Relaxed structures: Fdd2 PtF4(100) on P4/nmm PbClF(001)

3 cells of PtF4(100) on 5 of PbClF(001), with [01-1] along [110]; the film is strained by +4.4% and +0.5% in the plane and −2.0% along its normal. The learned potential PET-MAD placed the film on the substrate, for up to three pairs of terminations. DFT then relaxed up to 6 Å on each side of the interface, with the rest of the substrate held and the rest of the film rigid, and the same atoms of each slab alone.

The strained slab of Fdd2 PtF4(100) alone (96 F and 24 Pt atoms), relaxed in r2SCAN+rVV10:
120
Lattice="4.0876 4.0876 0 -12.2628 8.1752 0 0 0 32" pbc="T T F"
F 1.073 4.25 6.816
F -4.391 5.594 6.81
F -9.849 6.961 6.8
F -1.548 4.945 7.203
F -7.006 6.289 7.205
F -8.375 11.733 7.213
F -4.985 8.139 7.539
F -10.447 9.505 7.53
F -3.612 2.7 7.568
Pt 0.051 5.072 8.145
Pt -5.404 6.429 8.138
Pt -10.855 7.794 8.135
F -0.358 3.074 8.738
F -5.798 4.435 8.743
F -7.148 9.889 8.746
F 1.819 5.002 9.201
F -3.632 6.375 9.196
F -9.072 7.742 9.177
F 0.321 0.445 9.627
F -1.059 5.88 9.628
F -6.495 7.253 9.626
Pt -0.897 1.897 10.202
Pt -2.259 7.348 10.204
Pt -7.707 8.712 10.201
F -2.084 3.203 10.893
F -3.435 8.666 10.891
F -8.889 10.025 10.887
F 0.661 2.541 11.31
F -4.788 3.902 11.311
F -6.154 9.349 11.317
F 2.775 4.548 11.545
F 0.089 5.132 11.501
F -2.679 5.913 11.546
F -5.359 6.495 11.499
F -8.132 7.27 11.536
F -10.81 7.854 11.498
Pt 1.169 4.066 12.581
Pt -4.281 5.429 12.581
Pt -9.731 6.792 12.581
F 0.315 0.721 13.726
F 2.37 2.861 13.711
F -0.35 3.546 13.732
F -3.08 4.223 13.711
F -5.8 4.908 13.732
F 1.683 5.492 13.702
F -1.048 6.171 13.726
F -3.767 6.855 13.702
F -6.498 7.533 13.726
F -9.217 8.217 13.702
F -4.443 9.673 13.711
F -7.162 10.358 13.732
Pt -1.561 4.749 14.857
Pt -7.011 6.111 14.857
Pt -8.373 11.561 14.857
F 0.782 2.345 15.935
F -4.668 3.707 15.935
F -6.03 9.158 15.935
F -2.04 3.093 15.96
F 2.822 4.389 16.027
F 0.001 5.137 16.008
F -2.628 5.752 16.027
F -5.449 6.499 16.008
F -8.078 7.114 16.027
F -10.899 7.862 16.008
F -3.402 8.543 15.96
F -8.853 9.905 15.96
Pt -3.6 2.704 17.106
Pt -4.962 8.154 17.106
Pt -10.412 9.517 17.106
F 2.365 2.767 18.227
F -3.086 4.13 18.227
F 1.689 5.586 18.236
F -3.762 6.948 18.236
F -9.212 8.311 18.236
F -4.448 9.58 18.227
F 0.332 0.821 18.257
F -0.367 3.446 18.251
F -5.817 4.808 18.251
F -1.031 6.271 18.257
F -6.481 7.633 18.257
F -7.179 10.258 18.251
Pt -0.879 2.024 19.381
Pt -2.242 7.474 19.381
Pt -7.692 8.836 19.381
F 0.685 2.404 20.518
F -1.983 3.067 20.482
F -4.765 3.766 20.518
F 2.73 4.466 20.501
F -2.72 5.829 20.501
F -8.17 7.191 20.501
F -3.346 8.518 20.482
F -6.128 9.216 20.518
F -8.796 9.88 20.482
F 0.059 5.15 20.56
F -5.391 6.512 20.56
F -10.841 7.875 20.56
Pt 1.16 4.057 21.628
Pt -4.29 5.42 21.628
Pt -9.74 6.782 21.628
F 2.289 2.786 22.719
F -3.161 4.148 22.719
F -4.523 9.598 22.719
F -0.342 3.487 22.771
F -5.792 4.849 22.771
F 1.629 5.484 22.763
F -3.821 6.846 22.763
F -9.271 8.209 22.763
F -7.155 10.3 22.771
F 0.181 0.545 22.956
F -1.181 5.995 22.956
F -6.632 7.357 22.956
Pt -1.63 4.497 23.979
Pt -7.08 5.86 23.979
Pt -8.443 11.31 23.979
F 2.6 3.82 25.207
F -0.262 4.66 25.245
F -2.85 5.183 25.207
F -5.712 6.023 25.245
F -8.3 6.545 25.207
F -7.075 11.473 25.245
